Relaxed structures from a DFT study of interstitial S inside the layer in free-standing monolayer 2H-WS2

They can include metastable forms and reference structures, such as a clean host or a free molecule. Learned potentials proposed many of the starting structures, and made any amorphous part.

A slab (S163W81, charge +1, net moment 1 μB), relaxed in r2SCAN+rVV10:
244
Lattice="28.5298 0 0 -14.2649 24.7075 0 0 0 19" pbc="T T F"
S 0.29 1.997 7.734
S 25.071 1.997 7.734
S 12.68 23.459 7.734
S -1.584 4.839 7.811
S -12.451 23.661 7.811
S 9.282 23.661 7.811
S 3.301 1.838 7.958
S 22.06 1.838 7.958
S 4.814 4.609 8.045
S 20.547 4.609 8.045
S 1.658 4.685 7.958
S 23.703 4.685 7.958
S -3.2 7.435 8.011
S 0.031 7.435 8.011
S 12.68 18.235 8.045
S 11.037 20.93 7.958
S 14.324 20.93 7.958
S -11.01 20.964 8.011
S 7.842 20.964 8.011
S -9.395 23.762 8.011
S 6.226 23.762 8.011
S 6.414 1.835 8.054
S 9.543 1.833 8.108
S 12.68 1.832 8.124
S 15.817 1.833 8.108
S 18.947 1.835 8.054
S 7.962 4.59 8.099
S 11.107 4.583 8.127
S 14.253 4.583 8.127
S 17.399 4.59 8.099
S 6.371 7.345 8.099
S 9.526 7.33 8.128
S 12.68 7.326 8.137
S 15.835 7.33 8.128
S 18.99 7.345 8.099
S 3.211 7.382 8.054
S 22.15 7.382 8.054
S -4.772 10.122 8.083
S -1.584 10.131 8.07
S 1.603 10.122 8.083
S 4.774 10.093 8.108
S 7.938 10.073 8.127
S 11.1 10.064 8.137
S 14.261 10.064 8.137
S 17.423 10.073 8.127
S 20.587 10.093 8.108
S -6.344 12.829 8.117
S -3.172 12.841 8.111
S 0.003 12.841 8.111
S 3.175 12.829 8.117
S 6.342 12.81 8.124
S 9.511 12.798 8.127
S 12.68 12.793 8.128
S 15.85 12.798 8.127
S 19.019 12.81 8.124
S -7.911 15.544 8.117
S 4.742 15.544 8.117
S 7.911 15.527 8.108
S 11.09 15.518 8.099
S 14.271 15.518 8.099
S 17.45 15.527 8.108
S -4.748 15.56 8.124
S -1.584 15.566 8.126
S 1.579 15.56 8.124
S 9.478 18.236 8.054
S 15.883 18.236 8.054
S -9.47 18.259 8.084
S -6.315 18.285 8.111
S -3.161 18.297 8.126
S -0.008 18.297 8.126
S 3.146 18.285 8.111
S 6.301 18.259 8.084
S -7.868 21.015 8.07
S -4.727 21.034 8.111
S -1.584 21.04 8.124
S 1.558 21.034 8.111
S 4.699 21.015 8.07
S -6.282 23.78 8.084
S -3.152 23.788 8.118
S -0.017 23.788 8.118
S 3.113 23.78 8.084
S 26.945 0.915 8.757
W -1.584 3.065 9.323
W -13.988 24.548 9.323
W 10.819 24.548 9.323
W 1.689 2.805 9.46
W 23.672 2.805 9.46
W -3.173 5.561 9.505
W 0.005 5.561 9.504
W 12.68 21.843 9.461
W -12.621 21.924 9.505
W 9.452 21.924 9.505
W -11.032 24.676 9.505
W 7.863 24.676 9.505
W 6.385 -0.001 9.616
W 18.976 -0.001 9.616
W 4.803 2.751 9.583
W 20.558 2.751 9.583
W 3.199 5.529 9.583
W 6.361 5.503 9.646
W 19 5.503 9.646
W 22.162 5.529 9.583
W -4.776 8.275 9.616
W -1.584 8.28 9.593
W 1.607 8.275 9.616
W 12.68 16.448 9.646
W -11.071 19.179 9.616
W 7.902 19.179 9.616
W 11.076 19.173 9.583
W 14.285 19.173 9.583
W -9.471 21.94 9.593
W 6.302 21.94 9.593
W 9.529 0 9.671
W 12.68 0.001 9.688
W 15.832 0 9.671
W 11.103 2.749 9.687
W 14.258 2.749 9.687
W 7.949 2.751 9.654
W 17.411 2.751 9.654
W 9.521 5.496 9.685
W 12.68 5.495 9.698
W 15.84 5.496 9.685
W 7.936 8.242 9.685
W 11.099 8.238 9.701
W 14.262 8.238 9.701
W 17.425 8.242 9.685
W 4.772 8.254 9.654
W 20.588 8.254 9.654
W -6.348 10.997 9.671
W -3.173 11.003 9.655
W 0.004 11.003 9.655
W 3.179 10.997 9.671
W 6.348 10.986 9.687
W 9.514 10.979 9.698
W 12.68 10.977 9.702
W 15.847 10.979 9.698
W 19.013 10.986 9.687
W -7.925 13.726 9.688
W -4.756 13.734 9.685
W -1.584 13.736 9.683
W 1.587 13.734 9.685
W 4.756 13.726 9.688
W 7.925 13.718 9.687
W 11.095 13.715 9.685
W 14.266 13.715 9.685
W 17.436 13.718 9.687
W 9.504 16.448 9.655
W 15.857 16.448 9.655
W -9.5 16.456 9.671
W -6.334 16.467 9.685
W -3.168 16.473 9.692
W -0.001 16.473 9.692
W 3.165 16.467 9.685
W 6.331 16.456 9.671
W -7.907 19.203 9.655
W -4.746 19.212 9.683
W -1.584 19.215 9.692
W 1.577 19.212 9.683
W 4.738 19.203 9.655
W -6.319 21.954 9.655
W -3.163 21.96 9.685
W -0.006 21.96 9.685
W 3.15 21.954 9.655
S 0.017 1.84 10.858
S 25.344 1.84 10.858
S 12.68 23.774 10.858
S 3.17 1.82 11.074
S 22.191 1.82 11.074
S -1.584 4.632 11.075
S 1.577 4.581 11.074
S 23.784 4.581 11.074
S -3.173 7.329 11.134
S 0.004 7.329 11.134
S -11.089 21.04 11.134
S 7.92 21.04 11.134
S 11.087 21.052 11.074
S 14.274 21.052 11.074
S -12.63 23.764 11.075
S -9.501 23.792 11.134
S 6.332 23.792 11.134
S 9.461 23.764 11.075
S 6.342 1.828 11.185
S 9.511 1.83 11.237
S 15.85 1.83 11.237
S 19.019 1.828 11.185
S 4.749 4.572 11.165
S 7.922 4.575 11.227
S 17.439 4.575 11.227
S 20.612 4.572 11.165
S 3.169 7.323 11.185
S 6.338 7.318 11.227
S 19.022 7.318 11.227
S 22.192 7.323 11.185
S -4.754 10.07 11.214
S -1.584 10.064 11.201
S 1.585 10.07 11.214
S 4.756 10.066 11.237
S 20.605 10.066 11.237
S -6.339 12.812 11.248
S -3.169 12.811 11.24
S 0 12.811 11.24
S 3.17 12.812 11.248
S -7.924 15.556 11.248
S 4.755 15.556 11.248
S 7.925 15.557 11.237
S 11.097 15.56 11.227
S 14.264 15.56 11.227
S 17.435 15.557 11.237
S -9.506 18.3 11.214
S -6.34 18.303 11.24
S 3.171 18.303 11.24
S 6.337 18.3 11.214
S 9.508 18.302 11.185
S 12.68 18.31 11.165
S 15.853 18.302 11.185
S -7.926 21.048 11.201
S -4.755 21.047 11.24
S 1.587 21.047 11.24
S 4.757 21.048 11.201
S -6.336 23.791 11.214
S -3.169 23.792 11.248
S 0 23.792 11.248
S 3.167 23.791 11.214
S 12.68 1.831 11.254
S 11.094 4.576 11.256
S 14.266 4.576 11.256
S 9.509 7.32 11.256
S 12.68 7.321 11.266
S 15.852 7.32 11.256
S 7.925 10.065 11.256
S 11.096 10.066 11.266
S 14.265 10.066 11.266
S 17.436 10.065 11.256
S 6.341 12.811 11.254
S 9.511 12.812 11.256
S 12.68 12.813 11.256
S 15.85 12.812 11.256
S 19.02 12.811 11.254
S -4.754 15.557 11.254
S -1.584 15.556 11.255
S 1.585 15.557 11.254
S -3.17 18.302 11.255
S 0.001 18.302 11.255
S -1.584 21.047 11.254

A slab (S73W36), relaxed in rev-vdW-DF2:
109
Lattice="19.0394 0 0 -9.5197 16.4886 0 0 0 19" pbc="T T F"
S 0.415 2.073 7.708
S 15.453 2.073 7.709
S 7.934 15.096 7.708
S -1.586 4.859 7.768
S -7.693 15.436 7.768
S 4.521 15.436 7.768
S 3.335 1.859 7.979
S 12.533 1.859 7.979
S 1.689 4.709 7.979
S 14.178 4.708 7.98
S -3.202 7.425 8.015
S 0.03 7.425 8.015
S 6.288 12.674 7.979
S 9.579 12.674 7.979
S -6.278 12.753 8.015
S 3.106 12.753 8.015
S -4.662 15.552 8.015
S 1.49 15.552 8.015
S 6.394 1.846 8.088
S 9.474 1.846 8.088
S 4.811 4.611 8.101
S 7.934 4.596 8.135
S 11.057 4.611 8.102
S 6.359 7.323 8.135
S 9.508 7.323 8.135
S 3.208 7.364 8.087
S 12.659 7.364 8.088
S 4.748 10.031 8.087
S 7.934 10.02 8.101
S 11.119 10.031 8.088
S -4.754 10.081 8.068
S -1.586 10.106 8.054
S 1.582 10.081 8.067
S -3.149 12.812 8.054
S -0.024 12.812 8.054
S -1.586 15.568 8.068
S 17.454 0.918 8.267
W -1.586 3.02 9.203
W -9.285 16.355 9.203
W 6.113 16.355 9.202
W 1.724 2.829 9.486
W 14.143 2.829 9.486
W -3.17 5.546 9.51
W -0.003 5.546 9.51
W 7.934 13.584 9.485
W -7.889 13.721 9.51
W 4.717 13.721 9.51
W -6.306 16.463 9.51
W 3.134 16.464 9.51
W 6.368 -0.001 9.646
W 9.5 -0.001 9.646
W 4.803 2.751 9.649
W 11.064 2.751 9.649
W 3.197 5.534 9.648
W 12.671 5.534 9.649
W -4.768 8.265 9.646
W -1.586 8.269 9.608
W 1.595 8.265 9.645
W -6.334 10.977 9.645
W -3.168 10.997 9.644
W -0.004 10.997 9.644
W 3.161 10.977 9.645
W 6.327 10.956 9.648
W 9.54 10.956 9.648
W -4.739 13.73 9.608
W -1.586 13.737 9.644
W 1.567 13.73 9.608
W 7.934 2.752 9.696
W 6.355 5.502 9.713
W 9.512 5.502 9.713
W 4.763 8.244 9.696
W 7.934 8.237 9.713
W 11.104 8.244 9.696
S -0.035 1.813 10.761
S 15.902 1.813 10.761
S 7.934 15.615 10.76
S -1.586 4.55 11.043
S -7.96 15.59 11.043
S 4.788 15.59 11.043
S 3.152 1.802 11.129
S 12.715 1.802 11.129
S 1.549 4.579 11.129
S 14.318 4.579 11.129
S 6.331 12.86 11.128
S 9.536 12.86 11.129
S -3.16 7.306 11.166
S -0.012 7.306 11.166
S -4.748 10.085 11.23
S -1.586 10.07 11.215
S 1.576 10.084 11.23
S -6.36 12.849 11.166
S -3.18 12.83 11.216
S 0.008 12.83 11.215
S 3.188 12.849 11.166
S -4.787 15.575 11.166
S -1.586 15.561 11.23
S 1.614 15.575 11.166
S 6.343 1.814 11.251
S 9.524 1.813 11.251
S 4.742 4.571 11.25
S 7.934 4.574 11.292
S 11.125 4.571 11.25
S 3.154 7.336 11.251
S 6.34 7.334 11.292
S 9.527 7.334 11.292
S 12.713 7.336 11.251
S 4.745 10.092 11.251
S 7.934 10.099 11.25
S 11.122 10.092 11.251

A slab (S163W81), relaxed in r2SCAN+rVV10:
244
Lattice="28.5298 0 0 -14.2649 24.7075 0 0 0 19" pbc="T T F"
S 0.42 2.073 7.632
S 24.94 2.073 7.632
S 12.68 23.308 7.633
S -1.585 4.875 7.715
S -12.421 23.643 7.715
S 9.251 23.644 7.715
S 3.361 1.859 7.93
S 21.999 1.859 7.93
S 1.705 4.727 7.929
S 23.655 4.727 7.93
S 11.024 20.869 7.93
S 14.336 20.869 7.93
S -3.209 7.461 8.003
S 0.04 7.461 8.002
S -10.994 20.944 8.003
S 7.824 20.944 8.003
S -9.369 23.757 8.003
S 6.2 23.757 8.003
S 6.442 1.843 8.091
S 18.918 1.843 8.091
S 4.84 4.625 8.083
S 20.52 4.625 8.083
S 3.232 7.403 8.091
S 22.128 7.404 8.091
S -4.78 10.136 8.129
S -1.585 10.149 8.101
S 1.61 10.136 8.129
S -9.463 18.246 8.129
S 6.293 18.246 8.129
S 9.47 18.208 8.091
S 12.68 18.204 8.083
S 15.891 18.208 8.091
S -7.853 21.006 8.101
S 4.683 21.006 8.101
S -6.267 23.78 8.129
S 3.098 23.78 8.129
S 26.945 0.916 8.189
S 9.555 1.837 8.18
S 12.68 1.836 8.207
S 15.805 1.837 8.18
S 7.976 4.598 8.174
S 11.112 4.587 8.219
S 14.249 4.587 8.22
S 17.385 4.598 8.174
S 9.532 7.334 8.224
S 12.68 7.328 8.24
S 15.828 7.334 8.224
S 6.384 7.354 8.174
S 18.976 7.354 8.174
S 4.783 10.102 8.18
S 7.943 10.075 8.219
S 11.101 10.063 8.24
S 14.259 10.063 8.24
S 17.417 10.075 8.22
S 20.577 10.102 8.18
S -6.347 12.833 8.187
S 3.178 12.833 8.187
S 6.344 12.809 8.207
S 9.511 12.792 8.22
S 12.68 12.786 8.224
S 15.849 12.792 8.22
S 19.016 12.809 8.207
S -3.174 12.85 8.169
S 0.004 12.85 8.169
S -7.91 15.54 8.187
S 4.74 15.54 8.187
S 7.908 15.515 8.18
S 11.089 15.503 8.174
S 14.272 15.503 8.174
S 17.452 15.515 8.18
S -4.748 15.561 8.192
S -1.585 15.57 8.192
S 1.578 15.561 8.192
S -6.308 18.28 8.169
S -3.159 18.296 8.192
S -0.011 18.296 8.192
S 3.139 18.28 8.169
S -4.72 21.032 8.169
S -1.585 21.04 8.192
S 1.55 21.032 8.169
S -3.147 23.789 8.187
S -0.022 23.789 8.187
W -1.585 3.016 9.113
W -14.031 24.573 9.113
W 10.861 24.573 9.113
W 1.731 2.83 9.403
W 23.63 2.83 9.403
W -3.172 5.552 9.448
W 0.002 5.552 9.448
W 12.68 21.795 9.403
W -12.628 21.931 9.448
W 9.459 21.931 9.448
W -11.042 24.679 9.448
W 7.872 24.68 9.448
W 6.381 -0.001 9.64
W 18.979 -0.001 9.64
W 4.814 2.751 9.603
W 20.546 2.751 9.603
W 3.204 5.54 9.603
W 22.156 5.54 9.603
W -4.774 8.273 9.64
W -1.585 8.276 9.593
W 1.604 8.273 9.64
W -11.072 19.183 9.64
W 7.903 19.183 9.64
W 11.07 19.164 9.603
W 14.29 19.164 9.603
W -9.476 21.943 9.593
W 6.306 21.943 9.593
W 9.527 -0.002 9.734
W 15.833 -0.002 9.734
W 7.952 2.75 9.718
W 17.408 2.75 9.718
W 6.363 5.504 9.71
W 18.997 5.504 9.71
W 4.772 8.258 9.718
W 20.588 8.258 9.718
W -6.346 10.998 9.734
W -3.172 11.001 9.7
W 0.002 11.001 9.7
W 3.176 10.998 9.734
W -1.585 13.736 9.745
W 9.5 16.447 9.718
W 12.68 16.446 9.71
W 15.86 16.447 9.718
W -9.499 16.459 9.735
W 6.329 16.459 9.734
W -7.909 19.206 9.7
W -4.747 19.213 9.745
W 1.577 19.213 9.745
W 4.739 19.206 9.7
W -6.322 21.955 9.7
W 3.152 21.955 9.7
W 12.68 -0.001 9.763
W 11.103 2.748 9.772
W 14.257 2.748 9.772
W 9.521 5.496 9.775
W 12.68 5.494 9.796
W 15.839 5.496 9.775
W 7.935 8.244 9.775
W 11.098 8.238 9.804
W 14.262 8.238 9.804
W 17.425 8.244 9.775
W 6.346 10.988 9.772
W 9.513 10.98 9.796
W 12.68 10.978 9.804
W 15.847 10.98 9.796
W 19.014 10.988 9.772
W -7.923 13.728 9.764
W -4.754 13.734 9.751
W 1.585 13.734 9.751
W 4.754 13.728 9.763
W 7.923 13.719 9.772
W 11.094 13.715 9.775
W 14.266 13.715 9.775
W 17.438 13.719 9.772
W -6.333 16.469 9.751
W -3.168 16.474 9.76
W -0.002 16.474 9.76
W 3.164 16.469 9.751
W -1.585 19.215 9.76
W -3.164 21.959 9.751
W -0.006 21.959 9.751
S -0.029 1.814 10.66
S 25.389 1.814 10.66
S 12.68 23.826 10.66
S -1.585 4.538 10.947
S -12.713 23.812 10.947
S 9.543 23.812 10.947
S 3.143 1.803 11.045
S 22.217 1.803 11.045
S 1.548 4.567 11.045
S 23.812 4.567 11.045
S 11.084 21.085 11.045
S 14.276 21.085 11.045
S -3.158 7.284 11.118
S -0.012 7.284 11.118
S -11.121 21.077 11.118
S 7.952 21.077 11.118
S -9.549 23.802 11.118
S 6.379 23.801 11.118
S 6.324 1.817 11.222
S 19.036 1.817 11.222
S 4.729 4.561 11.2
S 20.631 4.561 11.2
S 3.15 7.315 11.221
S 22.21 7.315 11.222
S -1.585 10.037 11.229
S 9.506 18.323 11.222
S 12.68 18.332 11.2
S 15.854 18.323 11.222
S -7.95 21.063 11.229
S 4.781 21.062 11.229
S 9.501 1.822 11.308
S 12.68 1.823 11.336
S 15.859 1.822 11.308
S 7.91 4.567 11.3
S 11.09 4.57 11.347
S 14.27 4.57 11.348
S 17.45 4.567 11.3
S 6.325 7.313 11.3
S 19.035 7.313 11.3
S -4.742 10.051 11.257
S 1.573 10.051 11.257
S 4.743 10.063 11.308
S 7.917 10.066 11.347
S 17.443 10.066 11.348
S 20.617 10.063 11.308
S -6.332 12.809 11.317
S -3.166 12.8 11.298
S -0.004 12.8 11.298
S 3.163 12.809 11.317
S 6.334 12.815 11.336
S 9.507 12.819 11.347
S 15.853 12.819 11.348
S 19.026 12.816 11.336
S -7.923 15.565 11.317
S -4.754 15.558 11.321
S -1.585 15.554 11.322
S 1.585 15.558 11.321
S 4.754 15.565 11.317
S 7.922 15.569 11.308
S 11.095 15.575 11.3
S 14.266 15.575 11.3
S 17.438 15.569 11.308
S -9.517 18.321 11.258
S -6.348 18.312 11.298
S -3.173 18.304 11.322
S 0.003 18.304 11.321
S 3.179 18.312 11.298
S 6.347 18.321 11.257
S -1.585 21.047 11.321
S -4.767 21.05 11.298
S 1.598 21.05 11.298
S -6.359 23.79 11.257
S -3.176 23.788 11.317
S 0.006 23.788 11.317
S 3.19 23.79 11.257
S 9.502 7.317 11.351
S 12.68 7.318 11.368
S 15.858 7.317 11.351
S 11.092 10.068 11.368
S 14.268 10.068 11.368
S 12.68 12.821 11.351

A slab (S73W36, charge -1, net moment 3 μB), relaxed in rev-vdW-DF2:
109
Lattice="19.0394 0 0 -9.5197 16.4886 0 0 0 19" pbc="T T F"
S 15.667 2.37 7.516
S 8.3 15.129 7.513
S 0.193 1.945 7.683
S -1.575 4.821 7.776
S -7.719 15.462 7.774
S 3.271 1.838 7.878
S 1.641 4.663 7.878
S 0.018 7.418 7.943
S 9.571 12.709 7.949
S -4.673 15.543 7.942
S 6.392 1.833 7.985
S 9.52 1.824 8.034
S 12.632 1.769 8.033
S 4.799 4.603 7.972
S 7.947 4.585 8.023
S 11.09 4.579 8.031
S 14.206 4.681 7.95
S 6.358 7.338 8.023
S 9.517 7.327 8.038
S -3.196 7.411 7.955
S 3.197 7.367 7.985
S 12.674 7.355 8.013
S 11.12 10.046 8.013
S -4.751 10.081 8.002
S -1.582 10.108 7.996
S 1.585 10.102 8.012
S 4.753 10.081 8.034
S 7.924 10.063 8.031
S -6.286 12.763 7.954
S -3.143 12.812 7.996
S 0.003 12.826 8.036
S 6.261 12.804 8.032
S -1.565 15.559 8.012
S 3.146 12.818 8.073
S 4.717 15.548 8.132
S 1.567 15.552 8.073
S 17.086 0.705 8.497
W -1.624 2.956 9.222
W -9.359 16.352 9.219
W 1.641 2.78 9.381
W 0.011 5.544 9.45
W -6.3 16.475 9.448
W 4.777 2.749 9.523
W 14.257 2.799 9.469
W 3.183 5.511 9.524
W -3.166 5.555 9.476
W -1.587 8.267 9.545
W -7.879 13.717 9.475
W -4.741 13.728 9.545
W 7.967 13.695 9.467
W 11.096 2.746 9.608
W 7.934 2.751 9.595
W 6.351 5.499 9.585
W 9.517 5.497 9.611
W 12.676 5.535 9.586
W 4.763 8.244 9.595
W 7.933 8.241 9.611
W 11.108 8.245 9.609
W -4.763 8.263 9.579
W 1.591 8.258 9.561
W -6.332 10.98 9.578
W -3.17 10.994 9.583
W -0.009 10.989 9.599
W 3.153 10.968 9.618
W 6.34 10.985 9.608
W 9.545 10.958 9.586
W -1.594 13.734 9.599
W 1.551 13.72 9.648
W -3.16 16.486 9.56
W -0.031 16.483 9.618
W 4.692 13.714 9.689
W 3.116 16.443 9.69
W 6.016 16.3 9.931
S -0.061 1.796 10.764
S 3.13 1.827 11.024
S 15.911 1.952 10.979
S 1.561 4.545 11.025
S -1.565 4.58 10.993
S -7.924 15.591 10.991
S 8.058 15.552 10.976
S 6.321 1.831 11.138
S 4.737 4.567 11.119
S 14.311 4.596 11.08
S -3.159 7.32 11.117
S -0.002 7.306 11.096
S 3.16 7.307 11.138
S -6.346 12.841 11.116
S 9.549 12.844 11.079
S -4.781 15.582 11.095
S 9.506 1.838 11.186
S 12.727 1.875 11.157
S 7.921 4.579 11.175
S 11.114 4.586 11.178
S 6.339 7.318 11.175
S 9.52 7.328 11.188
S 12.706 7.341 11.176
S 1.563 10.045 11.175
S -4.752 10.081 11.163
S -1.596 10.06 11.158
S 4.758 10.062 11.186
S 7.942 10.08 11.178
S 11.124 10.081 11.176
S -3.192 12.825 11.158
S -0.041 12.801 11.198
S 3.113 12.753 11.228
S 6.401 12.833 11.156
S -1.626 15.568 11.175
S 1.494 15.556 11.228
S 4.488 15.416 11.487

A slab (S163W81, charge -1, net moment 3 μB), relaxed in r2SCAN+rVV10:
244
Lattice="28.5298 0 0 -14.2649 24.7075 0 0 0 19" pbc="T T F"
S 25.158 2.347 7.537
S 13.026 23.358 7.537
S 0.192 1.941 7.666
S -1.581 4.826 7.768
S -12.461 23.67 7.767
S 3.275 1.832 7.855
S 4.804 4.604 7.945
S 1.639 4.666 7.855
S 0.017 7.434 7.931
S -9.403 23.751 7.931
S 6.404 1.829 7.963
S 9.545 1.83 8.028
S 22.111 1.77 8.048
S 7.96 4.587 8.01
S 23.689 4.689 7.955
S 6.368 7.346 8.01
S -3.205 7.43 7.959
S 3.201 7.377 7.963
S 22.151 7.375 8.035
S -4.776 10.116 8.041
S -1.592 10.132 8.007
S 1.597 10.123 8.005
S 4.772 10.097 8.028
S -0.001 12.844 8.045
S 15.877 18.241 8.035
S -9.477 18.259 8.041
S 14.32 20.915 7.955
S -11.018 20.962 7.959
S -7.872 21.008 8.007
S -4.727 21.03 8.045
S 11.003 21.009 8.048
S -6.284 23.775 8.005
S 12.692 1.83 8.065
S 15.841 1.829 8.082
S 18.986 1.82 8.078
S 11.114 4.581 8.055
S 14.268 4.579 8.08
S 17.42 4.578 8.082
S 20.567 4.581 8.055
S 9.53 7.332 8.051
S 12.689 7.326 8.079
S 15.847 7.326 8.089
S 19.002 7.333 8.079
S 7.94 10.08 8.056
S 11.104 10.071 8.079
S 14.267 10.068 8.092
S 17.429 10.07 8.092
S 20.588 10.088 8.075
S -6.346 12.826 8.073
S -3.176 12.841 8.054
S 3.174 12.835 8.05
S 6.346 12.822 8.065
S 9.515 12.812 8.08
S 12.683 12.806 8.089
S 15.851 12.804 8.092
S 19.018 12.81 8.087
S -7.915 15.544 8.073
S 7.919 15.55 8.082
S 11.09 15.542 8.082
S 14.266 15.535 8.079
S 17.446 15.531 8.076
S -4.751 15.559 8.07
S -1.586 15.568 8.067
S 1.581 15.566 8.068
S 4.747 15.556 8.074
S -6.317 18.282 8.054
S -3.161 18.296 8.067
S -0.004 18.3 8.076
S 3.154 18.295 8.083
S 6.311 18.282 8.084
S 9.484 18.278 8.078
S 12.666 18.267 8.055
S -1.579 21.039 8.068
S 1.571 21.037 8.083
S 4.724 21.029 8.094
S 7.873 21.016 8.106
S -3.148 23.784 8.05
S -0.005 23.786 8.074
S 3.138 23.777 8.084
S 6.287 23.763 8.106
S 9.445 23.755 8.148
S 26.598 0.715 8.514
W -1.617 2.963 9.203
W -14.093 24.571 9.203
W 1.646 2.78 9.344
W 0.014 5.554 9.418
W -11.033 24.688 9.418
W 4.784 2.747 9.482
W 23.741 2.808 9.46
W 3.186 5.515 9.482
W -3.166 5.566 9.46
W -1.584 8.28 9.529
W 1.601 8.27 9.53
W -12.613 21.927 9.46
W -9.471 21.941 9.528
W 12.717 21.902 9.46
W -7.887 24.704 9.53
W 9.524 -0.002 9.593
W 12.677 -0.001 9.629
W 7.94 2.748 9.564
W 11.1 2.747 9.614
W 14.259 2.747 9.64
W 17.42 2.747 9.646
W 20.583 2.745 9.619
W 6.352 5.498 9.55
W 9.516 5.494 9.603
W 12.68 5.493 9.636
W 15.844 5.494 9.649
W 19.009 5.498 9.636
W 22.165 5.541 9.584
W 4.765 8.248 9.565
W 7.931 8.24 9.603
W 11.097 8.237 9.634
W -4.766 8.276 9.581
W 20.594 8.257 9.631
W -6.345 10.999 9.631
W -3.171 11.005 9.601
W 0.003 11.002 9.585
W 3.175 10.994 9.594
W 6.344 10.984 9.614
W 9.512 10.98 9.636
W -7.922 13.728 9.646
W -4.754 13.735 9.633
W -1.585 13.736 9.622
W 1.584 13.732 9.62
W 4.752 13.724 9.629
W 7.924 13.721 9.64
W 11.095 13.72 9.649
W -9.497 16.459 9.631
W -6.333 16.468 9.633
W -3.169 16.472 9.634
W -0.005 16.471 9.636
W 3.159 16.464 9.641
W 6.326 16.455 9.645
W 9.505 16.458 9.646
W 12.681 16.458 9.636
W 15.863 16.452 9.631
W -11.066 19.187 9.581
W -7.905 19.204 9.601
W -4.747 19.212 9.622
W -1.588 19.213 9.636
W 1.57 19.208 9.647
W 11.084 19.198 9.62
W 14.296 19.17 9.584
W -6.32 21.955 9.585
W -3.166 21.959 9.62
W -0.012 21.957 9.641
W 1.563 24.703 9.645
W 14.264 8.237 9.652
W 17.43 8.241 9.652
W 12.68 10.979 9.652
W 15.849 10.981 9.658
W 19.016 10.987 9.652
W 14.267 13.72 9.652
W 17.439 13.72 9.652
W 4.729 19.198 9.654
W 7.892 19.176 9.65
W 3.14 21.949 9.654
W 6.288 21.932 9.672
W 9.432 21.921 9.692
W 4.703 24.699 9.65
W 7.851 24.661 9.692
W 10.761 24.515 9.92
S -0.042 1.806 10.731
S 25.404 1.959 10.942
S 12.814 23.766 10.942
S 3.14 1.828 10.972
S -1.557 4.592 10.954
S 1.568 4.55 10.972
S -12.651 23.808 10.954
S 6.323 1.831 11.089
S 22.224 1.875 11.142
S 4.735 4.564 11.064
S 7.908 4.571 11.136
S 23.808 4.605 11.056
S -3.15 7.328 11.09
S 0.01 7.315 11.053
S 3.163 7.306 11.089
S 6.328 7.309 11.136
S -1.576 10.063 11.137
S 1.586 10.059 11.135
S -11.078 21.061 11.09
S -7.923 21.057 11.137
S 11.151 21.054 11.142
S 14.307 21.061 11.056
S -9.51 23.804 11.053
S -6.346 23.797 11.135
S 9.496 1.832 11.154
S 12.666 1.831 11.192
S 15.836 1.831 11.207
S 19.011 1.837 11.202
S 11.082 4.574 11.182
S 14.256 4.576 11.206
S 17.433 4.579 11.207
S 20.618 4.586 11.174
S 9.499 7.314 11.177
S 12.672 7.318 11.205
S 15.847 7.321 11.215
S 19.024 7.325 11.204
S 22.204 7.343 11.166
S -4.743 10.076 11.17
S 4.749 10.053 11.155
S 7.917 10.056 11.182
S 11.088 10.06 11.205
S 14.261 10.064 11.218
S 17.436 10.067 11.219
S 20.611 10.075 11.204
S -6.332 12.817 11.203
S -3.164 12.812 11.185
S 0 12.805 11.174
S 3.165 12.801 11.179
S 6.334 12.799 11.192
S 9.505 12.804 11.206
S 12.678 12.808 11.215
S 15.851 12.811 11.219
S 19.025 12.814 11.216
S 1.576 15.546 11.198
S 4.742 15.54 11.204
S 7.918 15.545 11.207
S -7.916 15.56 11.203
S -4.751 15.559 11.2
S -1.587 15.553 11.197
S 11.097 15.553 11.207
S 14.271 15.558 11.204
S 17.446 15.557 11.204
S -9.495 18.308 11.17
S -6.336 18.307 11.185
S -3.174 18.302 11.197
S -0.013 18.294 11.206
S 3.147 18.284 11.213
S 6.312 18.27 11.216
S 9.511 18.291 11.202
S 12.696 18.308 11.174
S 15.876 18.303 11.166
S -1.599 21.045 11.198
S 1.558 21.036 11.213
S 4.71 21.021 11.227
S 7.862 20.973 11.232
S -4.761 21.051 11.174
S -3.182 23.794 11.179
S -0.021 23.79 11.203
S 3.129 23.784 11.215
S 6.244 23.775 11.232
S 9.234 23.633 11.463
